Relaxed structures: Fm-3m Co2MnSi(110) on I-42d ZnCN2(110)

3 cells of Co2MnSi(110) on 2 of ZnCN2(110), with [001] along [001]; the film is strained by +4.0% and −2.2% in the plane and −1.0% along its normal. The learned potential PET-MAD placed the film on the substrate, for up to three pairs of terminations. DFT then relaxed up to 6 Å on each side of the interface, with the rest of the substrate held and the rest of the film rigid, and the same atoms of each slab alone.

The interface (24 C, 36 Co, 18 Mn, 48 N, 18 Si and 24 Zn atoms), relaxed in r2SCAN+rVV10:
168
Lattice="5.4492 0 0 0 12.2934 0 0 0 43.2" pbc="T T F"
N 3.701 1.43 7.389
N 0.976 7.576 7.389
C 4.797 1.826 7.617
C 2.072 7.973 7.617
N 0.507 2.255 7.825
N 3.232 8.402 7.825
N 4.515 5.273 8.141
N 1.791 11.42 8.141
Zn 0.602 4.112 8.205
Zn 3.327 10.259 8.205
Zn 2.042 1.153 8.265
Zn 4.766 7.299 8.265
C 3.394 4.938 8.494
C 0.67 11.084 8.494
N 2.289 4.678 8.931
N 5.013 10.825 8.931
N 2.243 1.418 10.32
N 4.968 7.565 10.32
C 3.361 1.137 10.714
C 0.636 7.284 10.714
Zn 2.045 4.971 10.914
Zn 4.769 11.118 10.914
N 4.482 0.795 11.068
N 1.757 6.941 11.068
N 0.428 3.847 11.163
N 3.153 9.993 11.163
Zn 0.665 1.841 11.407
Zn 3.389 7.987 11.407
C 4.77 4.223 11.524
C 2.046 10.37 11.524
N 3.667 4.548 11.927
N 0.943 10.694 11.927
N 0.929 1.615 13.395
N 3.653 7.761 13.395
C 2.043 1.948 13.78
C 4.768 8.095 13.78
Zn 3.406 4.331 13.912
Zn 0.681 10.477 13.912
N 3.158 2.333 14.114
N 0.433 8.48 14.114
N 1.796 5.407 14.269
N 4.52 11.553 14.269
Zn 4.768 1.258 14.471
Zn 2.043 7.404 14.471
C 0.681 5.022 14.603
C 3.406 11.168 14.603
N 5.016 4.688 14.988
N 2.291 10.835 14.988
N 5.016 1.459 16.468
N 2.291 7.606 16.468
C 0.681 1.125 16.853
C 3.406 7.272 16.853
Zn 4.768 4.889 16.986
Zn 2.043 11.036 16.986
N 1.796 0.74 17.187
N 4.52 6.887 17.187
N 3.158 3.813 17.343
N 0.433 9.96 17.343
Zn 3.406 1.816 17.544
Zn 0.681 7.963 17.544
C 2.043 4.198 17.677
C 4.768 10.345 17.677
N 0.929 4.532 18.062
N 3.653 10.679 18.062
N 3.656 1.6 19.544
N 0.985 7.752 19.545
C 4.769 1.915 19.942
C 2.093 8.079 19.948
Zn 0.669 4.287 20.036
Zn 3.317 10.48 20.038
N 0.43 2.291 20.291
N 3.2 8.471 20.302
N 1.685 11.557 20.295
N 4.53 5.4 20.409
Zn 2.057 1.226 20.63
C 3.425 4.967 20.706
Zn 4.825 7.398 20.671
C 0.563 11.241 20.658
N 2.327 4.558 21.057
N 4.895 10.986 21.093
N 2.403 1.356 22.644
N 5.367 7.476 22.614
C 1.075 7.175 22.899
Zn 2.004 4.752 23.024
C 3.479 0.997 23.097
Zn 5.061 10.918 23.112
N 2.206 6.776 23.162
N 0.314 3.691 23.265
N 1.461 10.453 23.278
N 4.551 0.623 23.602
C 2.545 10.121 23.609
C 4.653 3.936 23.705
Zn 0.859 1.778 23.899
Zn 3.935 7.502 24.018
N 3.711 9.753 23.963
N 3.518 4.122 24.175
Mn 4.199 1.029 25.879
Mn 4.098 9.323 25.948
Co 2.779 3.183 25.974
Mn 4.13 5.225 25.981
Co 0.173 3.102 26.108
Co 0.086 7.245 26.131
Co 2.623 7.267 26.149
Si 1.451 1.027 26.219
Co 0.112 11.278 26.218
Co 2.735 11.337 26.199
Si 1.357 5.219 26.272
Si 1.363 9.289 26.278
Si 4.146 3.129 28.01
Co 0.048 1.096 28.066
Co 2.812 1.089 28.06
Mn 1.449 3.143 28.058
Co 0.009 5.192 28.097
Co 2.787 5.193 28.08
Mn 1.382 7.236 28.129
Si 4.112 7.242 28.053
Co 2.777 9.268 28.108
Co 5.448 9.278 28.112
Mn 1.413 11.327 28.133
Si 4.134 11.329 28.074
Si 1.414 1.092 30.031
Co 0.043 3.133 30.032
Co 2.792 3.131 30.046
Mn 4.141 1.089 30.053
Si 1.404 5.178 30.05
Mn 4.124 5.175 30.071
Co 0.017 7.229 30.07
Co 2.775 7.231 30.064
Si 1.401 9.278 30.061
Mn 4.122 9.282 30.081
Co 0.03 11.327 30.066
Co 2.786 11.333 30.067
Co 0.043 1.084 32.031
Co 2.768 1.084 32.031
Mn 1.405 3.133 32.031
Si 4.13 3.133 32.031
Co 0.043 5.181 32.031
Co 2.768 5.181 32.031
Mn 1.405 7.23 32.031
Si 4.13 7.23 32.031
Co 0.043 9.279 32.031
Co 2.768 9.279 32.031
Mn 1.405 11.328 32.031
Si 4.13 11.328 32.031
Si 1.405 1.084 33.982
Mn 4.13 1.084 33.982
Co 0.043 3.133 33.982
Co 2.768 3.133 33.982
Si 1.405 5.181 33.982
Mn 4.13 5.181 33.982
Co 0.043 7.23 33.982
Co 2.768 7.23 33.982
Si 1.405 9.279 33.982
Mn 4.13 9.279 33.982
Co 0.043 11.328 33.982
Co 2.768 11.328 33.982
Co 0.043 1.084 35.933
Co 2.768 1.084 35.933
Mn 1.405 3.133 35.933
Si 4.13 3.133 35.933
Co 0.043 5.181 35.933
Co 2.768 5.181 35.933
Mn 1.405 7.23 35.933
Si 4.13 7.23 35.933
Co 0.043 9.279 35.933
Co 2.768 9.279 35.933
Mn 1.405 11.328 35.933
Si 4.13 11.328 35.933

The strained slab of Fm-3m Co2MnSi(110) alone (36 Co, 18 Mn and 18 Si atoms), relaxed in r2SCAN+rVV10:
72
Lattice="5.4492 0 0 0 12.2934 0 0 0 23.04" pbc="T T F"
Mn 3.882 0.861 6.523
Mn 3.882 4.959 6.523
Mn 3.882 9.056 6.523
Co 2.457 2.91 6.568
Co 5.306 2.91 6.568
Co 2.457 7.008 6.568
Co 5.306 7.008 6.568
Co 2.457 11.105 6.568
Co 5.306 11.105 6.568
Si 1.157 0.861 6.671
Si 1.157 4.959 6.671
Si 1.157 9.056 6.671
Si 3.882 2.91 8.512
Si 3.882 7.007 8.512
Si 3.882 11.105 8.512
Co 2.527 0.861 8.56
Co 5.236 0.861 8.56
Mn 1.157 2.91 8.557
Co 2.527 4.958 8.56
Co 5.236 4.958 8.56
Mn 1.157 7.007 8.557
Co 2.527 9.056 8.56
Co 5.236 9.056 8.56
Mn 1.157 11.105 8.557
Si 1.157 0.861 10.518
Mn 3.882 0.861 10.53
Co 2.533 2.91 10.522
Co 5.23 2.91 10.522
Si 1.157 4.959 10.518
Mn 3.882 4.959 10.53
Co 2.533 7.008 10.522
Co 5.23 7.008 10.522
Si 1.157 9.056 10.518
Mn 3.882 9.056 10.53
Co 2.533 11.105 10.522
Co 5.23 11.105 10.522
Co 2.519 0.861 12.496
Co 5.244 0.861 12.496
Mn 1.157 2.91 12.496
Si 3.882 2.91 12.496
Co 2.519 4.959 12.496
Co 5.244 4.959 12.496
Mn 1.157 7.008 12.496
Si 3.882 7.008 12.496
Co 2.519 9.056 12.496
Co 5.244 9.056 12.496
Mn 1.157 11.105 12.496
Si 3.882 11.105 12.496
Si 1.157 0.861 14.447
Mn 3.882 0.861 14.447
Co 2.519 2.91 14.447
Co 5.244 2.91 14.447
Si 1.157 4.959 14.447
Mn 3.882 4.959 14.447
Co 2.519 7.008 14.447
Co 5.244 7.008 14.447
Si 1.157 9.056 14.447
Mn 3.882 9.056 14.447
Co 2.519 11.105 14.447
Co 5.244 11.105 14.447
Co 2.519 0.861 16.398
Co 5.244 0.861 16.398
Mn 1.157 2.91 16.398
Si 3.882 2.91 16.398
Co 2.519 4.959 16.398
Co 5.244 4.959 16.398
Mn 1.157 7.008 16.398
Si 3.882 7.008 16.398
Co 2.519 9.056 16.398
Co 5.244 9.056 16.398
Mn 1.157 11.105 16.398
Si 3.882 11.105 16.398
